Relaxed structures: TiSi2

In TiSi2, one Ti atom in 9 was replaced by Mn or Ta. All runs used one cell of 27 atoms, in which the atoms and the lattice relaxed.

TiSi2 (P3212), relaxed in r2SCAN+rVV10:
{"group": "P3_212", "cell": {"a": 4.699, "c": 6.548}, "sites": [["Si", "3a", 0.01, 0.505, 0], ["Si", "3a", 0.1717, 0.3433, "1/3"], ["Ti", "3a", 0.3332, 0.1666, 0]]}

TiSi2 (P3212), relaxed in HSE06:
{"group": "P3_212", "cell": {"a": 4.699, "c": 6.536}, "sites": [["Si", "3a", 0.0097, 0.5049, 0], ["Si", "3a", 0.1716, 0.3431, "1/3"], ["Ti", "3a", 0.3331, 0.1665, 0]]}

TiSi2 (P3212), relaxed in HISS:
{"group": "P3_212", "cell": {"a": 4.676, "c": 6.503}, "sites": [["Si", "3b", 0.1614, 0.3228, "5/6"], ["Si", "3b", 0.3228, 0.1614, 0.5], ["Ti", "3b", 0.5001, 0.0002, "5/6"]]}

Mn substituting for Ti in TiSi2 (P3212), 1 in 9, relaxed in r2SCAN:
27
Lattice="4.6573 0 6.5079 -2.3223 4.0549 6.5034 -2.3223 -4.0549 6.5034" pbc="T T T"
Si -1.119 -0.676 4.325
Si 1.113 0.665 4.328
Ti -1.179 2.006 4.326
Si -2.308 -2.74 6.51
Si 0.004 -1.38 6.505
Ti -2.308 0.002 6.509
Ti 2.316 0.002 6.501
Si 0.004 1.379 6.505
Si -2.305 2.743 6.493
Si -1.177 3.43 8.605
Ti -1.183 -2 8.688
Si 1.128 -0.676 8.685
Si 3.546 0.624 8.673
Si -1.105 0.665 8.681
Ti 1.188 2.006 8.684
Si 1.12 0.624 10.844
Ti -1.131 2.055 10.825
Si 1.232 3.419 10.828
Ti 1.16 -2.037 10.852
Si -1.136 -0.625 10.908
Si -3.499 0.644 10.892
Si -0.009 -1.312 13.02
Mn -2.318 0.008 13.008
Si -0.006 1.315 13.003
Si -1.137 0.644 15.124
Si 1.112 -0.636 15.193
Ti 1.184 2.018 15.169

Mn substituting for Ti in TiSi2 (P3212), 1 in 9, relaxed in PBEsol:
27
Lattice="4.64 0 6.4923 -2.315 4.0376 6.4887 -2.315 -4.0376 6.4887" pbc="T T T"
Si -1.124 -0.675 4.316
Si 1.118 0.665 4.317
Ti -1.173 2 4.319
Si -2.305 -2.721 6.495
Si 0.003 -1.375 6.49
Ti -2.301 0.001 6.494
Ti 2.307 0.001 6.486
Si 0.003 1.375 6.49
Si -2.303 2.723 6.48
Si -1.173 3.409 8.59
Ti -1.178 -1.994 8.667
Si 1.131 -0.675 8.664
Si 3.524 0.631 8.655
Si -1.111 0.665 8.663
Ti 1.18 2 8.661
Ti 1.155 -2.028 10.825
Si 1.123 0.631 10.818
Ti -1.131 2.044 10.802
Si 1.216 3.397 10.803
Si -1.135 -0.629 10.879
Si -3.487 0.645 10.865
Si -0.005 -1.314 12.989
Mn -2.312 0.006 12.979
Si -0.003 1.317 12.974
Si -1.137 0.645 15.092
Ti 1.176 2.01 15.136
Si 1.116 -0.641 15.158

Mn substituting for Ti in TiSi2 (P3212), 1 in 9, relaxed in r2SCAN+rVV10:
27
Lattice="4.6489 0 6.4999 -2.3182 4.0473 6.4954 -2.3182 -4.0473 6.4954" pbc="T T T"
Si -1.119 -0.675 4.32
Si 1.112 0.664 4.323
Ti -1.177 2.003 4.321
Si -2.304 -2.734 6.502
Si 0.004 -1.377 6.497
Ti -2.304 0.002 6.501
Ti 2.312 0.002 6.493
Si 0.004 1.377 6.497
Si -2.301 2.738 6.485
Si -1.175 3.422 8.596
Ti -1.181 -1.997 8.677
Si 1.127 -0.675 8.674
Si 3.538 0.624 8.663
Si -1.104 0.664 8.671
Ti 1.185 2.003 8.673
Ti 1.158 -2.033 10.838
Si 1.119 0.624 10.831
Ti -1.129 2.05 10.812
Si 1.228 3.412 10.815
Si -1.135 -0.625 10.894
Si -3.492 0.643 10.878
Si -0.009 -1.31 13.004
Mn -2.314 0.007 12.992
Si -0.006 1.313 12.987
Si -1.136 0.643 15.106
Si 1.111 -0.635 15.174
Ti 1.181 2.014 15.151

Mn substituting for Ti in TiSi2 (P3212), 1 in 9, relaxed in HSE06:
27
Lattice="4.649 0 6.4852 -2.317 4.046 6.4799 -2.317 -4.046 6.4799" pbc="T T T"
Si -1.117 -0.677 4.308
Si 1.111 0.663 4.313
Ti -1.182 1.997 4.309
Si -2.307 -2.733 6.486
Si 0.005 -1.393 6.482
Ti -2.298 0.005 6.486
Ti 2.308 0.005 6.478
Si 0.005 1.394 6.482
Si -2.304 2.739 6.468
Si 3.54 0.62 8.642
Si -1.172 3.422 8.568
Ti -1.181 -1.995 8.657
Si 1.127 -0.677 8.655
Si -1.101 0.663 8.651
Ti 1.192 1.997 8.654
Ti 1.156 -2.034 10.814
Si 1.119 0.62 10.807
Ti -1.126 2.051 10.786
Si 1.227 3.414 10.788
Si -1.135 -0.624 10.876
Si -3.491 0.642 10.857
Si -0.003 -1.307 12.975
Mn -2.312 0.01 12.962
Si -0.001 1.313 12.957
Si 1.115 -0.632 15.141
Si -1.133 0.642 15.066
Ti 1.186 2.012 15.114

Mn substituting for Ti in TiSi2 (P3212), 1 in 9, relaxed in HISS:
27
Lattice="4.625 0 6.4504 -2.3044 4.0249 6.4446 -2.3044 -4.0249 6.4446" pbc="T T T"
Si -1.108 -0.672 4.284
Si 1.101 0.657 4.29
Ti -1.178 1.984 4.283
Si 0.005 -1.395 6.447
Ti 2.295 0.007 6.443
Si 0.005 1.396 6.447
Si -2.289 2.731 6.43
Si -2.291 -2.723 6.452
Ti -2.285 0.007 6.45
Si -1.162 3.406 8.517
Ti -1.173 -1.984 8.612
Si 1.119 -0.672 8.609
Si 3.526 0.611 8.593
Si -1.091 0.657 8.603
Ti 1.189 1.984 8.61
Ti -1.12 2.04 10.726
Si 1.224 3.401 10.729
Ti 1.149 -2.024 10.758
Si -1.131 -0.619 10.821
Si -3.469 0.637 10.8
Si 1.11 0.611 10.75
Si -0.005 -1.294 12.908
Mn -2.299 0.012 12.891
Si -0.002 1.302 12.885
Si -1.129 0.637 14.983
Ti 1.182 2.001 15.03
Si 1.107 -0.624 15.059

Ta substituting for Ti in TiSi2 (P3212), 1 in 9, relaxed in r2SCAN:
27
Lattice="4.7185 0 6.5575 -2.3591 4.0806 6.5574 -2.3591 -4.0806 6.5574" pbc="T T T"
Si -1.144 -0.657 4.37
Si 1.145 0.661 4.368
Ti -1.18 2.04 4.379
Si 0 -1.316 6.557
Ti -2.352 0.001 6.557
Ti 2.352 0.001 6.558
Si 0 1.316 6.557
Ti -1.181 -2.041 8.736
Si 1.144 -0.657 8.744
Si -1.145 0.661 8.747
Si 3.578 0.655 8.745
Ti 1.18 2.04 8.736
Si -1.245 3.42 8.759
Ti 1.18 -2.04 10.924
Si -1.114 -0.661 10.913
Si -3.6 0.663 10.916
Si 1.141 0.655 10.927
Ti -1.177 2.04 10.936
Si 1.216 3.422 10.927
Si 2.343 -2.755 13.113
Si 0.016 -1.327 13.114
Ta -2.359 -0.002 13.115
Si 0.017 1.326 13.117
Si 2.343 2.754 13.116
Si 1.144 -0.658 15.302
Si -1.118 0.663 15.314
Ti 1.18 2.041 15.305

Ta substituting for Ti in TiSi2 (P3212), 1 in 9, relaxed in PBEsol:
27
Lattice="4.6982 0 6.5407 -2.3491 4.063 6.5406 -2.3491 -4.063 6.5406" pbc="T T T"
Si -1.147 -0.659 4.359
Si 1.148 0.663 4.358
Ti -1.174 2.032 4.367
Si 0 -1.316 6.541
Ti -2.342 0.001 6.54
Ti 2.342 0.001 6.541
Si 0 1.315 6.541
Ti -1.176 -2.033 8.714
Si 1.147 -0.659 8.722
Si -1.148 0.663 8.723
Si 3.553 0.657 8.723
Ti 1.174 2.032 8.714
Si -1.232 3.4 8.74
Ti 1.174 -2.03 10.897
Si -1.117 -0.663 10.882
Si -3.577 0.664 10.885
Si 1.145 0.657 10.899
Ti -1.173 2.03 10.908
Si 1.202 3.402 10.901
Si 2.333 -2.735 13.079
Si 0.016 -1.33 13.08
Ta -2.349 -0.002 13.081
Si 0.017 1.328 13.084
Si 2.333 2.733 13.083
Si 1.147 -0.661 15.262
Si -1.121 0.664 15.277
Ti 1.175 2.033 15.266

Ta substituting for Ti in TiSi2 (P3212), 1 in 9, relaxed in r2SCAN+rVV10:
27
Lattice="4.7099 0 6.549 -2.3548 4.0731 6.5489 -2.3548 -4.0731 6.5489" pbc="T T T"
Si -1.143 -0.657 4.365
Si 1.144 0.661 4.363
Ti -1.178 2.037 4.373
Si 0 -1.314 6.549
Ti -2.348 0.001 6.549
Ti 2.348 0.001 6.549
Si 0 1.314 6.549
Ti -1.179 -2.037 8.725
Si 1.143 -0.657 8.733
Si -1.144 0.661 8.735
Si 3.57 0.654 8.734
Ti 1.178 2.037 8.725
Si -1.242 3.412 8.748
Ti 1.177 -2.036 10.91
Si -1.113 -0.661 10.899
Si -3.593 0.662 10.901
Si 1.14 0.654 10.913
Ti -1.176 2.036 10.922
Si 1.213 3.415 10.913
Si 2.338 -2.749 13.096
Si 0.016 -1.325 13.096
Ta -2.355 -0.002 13.098
Si 0.017 1.324 13.1
Si 2.339 2.748 13.099
Si 1.143 -0.658 15.283
Si -1.117 0.662 15.295
Ti 1.178 2.037 15.286

Ta substituting for Ti in TiSi2 (P3212), 1 in 9, relaxed in HSE06:
27
Lattice="4.7113 0 6.538 -2.3553 4.0736 6.5378 -2.3553 -4.0736 6.5378" pbc="T T T"
Si -1.144 -0.658 4.357
Si 1.146 0.663 4.356
Ti -1.179 2.036 4.366
Si 0 -1.317 6.538
Ti -2.347 0.001 6.537
Ti 2.348 0.001 6.539
Si 0 1.316 6.538
Ti -1.18 -2.037 8.71
Si 1.144 -0.658 8.718
Si -1.145 0.663 8.72
Si 3.572 0.653 8.719
Ti 1.179 2.036 8.709
Si -1.244 3.414 8.735
Ti 1.178 -2.036 10.891
Si -1.111 -0.66 10.878
Si -3.594 0.662 10.881
Si 1.14 0.653 10.894
Ti -1.174 2.037 10.903
Si 1.213 3.415 10.895
Si 2.338 -2.747 13.073
Si 0.018 -1.328 13.074
Ta -2.355 -0.003 13.076
Si 0.018 1.326 13.079
Si 2.338 2.746 13.078
Si 1.143 -0.658 15.257
Si -1.116 0.662 15.27
Ti 1.178 2.038 15.26

Ta substituting for Ti in TiSi2 (P3212), 1 in 9, relaxed in HISS:
27
Lattice="4.6894 0 6.5047 -2.3441 4.0541 6.5042 -2.3441 -4.0541 6.5042" pbc="T T T"
Si -1.136 -0.654 4.335
Si 1.138 0.658 4.333
Ti -1.173 2.027 4.345
Si 0 -1.307 6.504
Ti -2.336 0.001 6.503
Ti 2.337 0.001 6.505
Si 0 1.307 6.504
Ti -1.175 -2.027 8.665
Si 1.136 -0.654 8.674
Si 3.558 0.649 8.675
Si -1.137 0.658 8.676
Ti 1.174 2.027 8.664
Si -1.242 3.398 8.692
Ti 1.173 -2.026 10.835
Si -1.101 -0.656 10.821
Si 1.132 0.649 10.839
Si -3.581 0.658 10.824
Ti -1.169 2.027 10.848
Si 1.21 3.4 10.839
Si 2.326 -2.736 13.005
Si 0.02 -1.32 13.006
Ta -2.344 -0.003 13.009
Si 0.02 1.318 13.012
Si 2.326 2.735 13.011
Si 1.136 -0.654 15.178
Si -1.107 0.658 15.193
Ti 1.173 2.028 15.182
